Relaxed crystal structures

Ba3MoN4 (Pbca), relaxed in HSE06:
{"group": "Pbca", "cell": {"a": 10.406, "b": 12.23, "c": 10.818}, "sites": [["Ba", "8c", 0.0329, 0.1064, 0.125], ["Ba", "8c", 0.1206, 0.639, 0.0304], ["Ba", "8c", 0.2067, 0.1217, 0.7217], ["Mo", "8c", 0.2014, 0.1149, 0.405], ["N", "8c", 0.0766, 0.0189, 0.3481], ["N", "8c", 0.1234, 0.2172, 0.505], ["N", "8c", 0.1876, 0.5377, 0.5067], ["N", "8c", 0.2077, 0.6783, 0.2748]]}

Ba3WN4 (Pbca), relaxed in HSE06:
{"group": "Pbca", "cell": {"a": 10.449, "b": 12.267, "c": 10.849}, "sites": [["Ba", "8c", 0.0336, 0.1061, 0.1243], ["Ba", "8c", 0.1203, 0.6391, 0.0311], ["Ba", "8c", 0.2067, 0.1221, 0.722], ["W", "8c", 0.2018, 0.1151, 0.4048], ["N", "8c", 0.0767, 0.0187, 0.3476], ["N", "8c", 0.1231, 0.218, 0.5052], ["N", "8c", 0.1872, 0.5377, 0.5071], ["N", "8c", 0.2072, 0.679, 0.2743]]}

Zn3WN4 (Pmn21), relaxed in LDA:
{"group": "Pmn2_1", "cell": {"a": 6.418, "b": 5.55, "c": 5.246}, "sites": [["Zn", "2a", 0, 0.1679, 0], ["Zn", "4b", 0.2489, 0.3324, 0.4992], ["W", "2a", 0, 0.8302, 0.5012], ["N", "2a", 0, 0.1467, 0.6187], ["N", "2a", 0, 0.8299, 0.1481], ["N", "4b", 0.2389, 0.672, 0.6181]]}
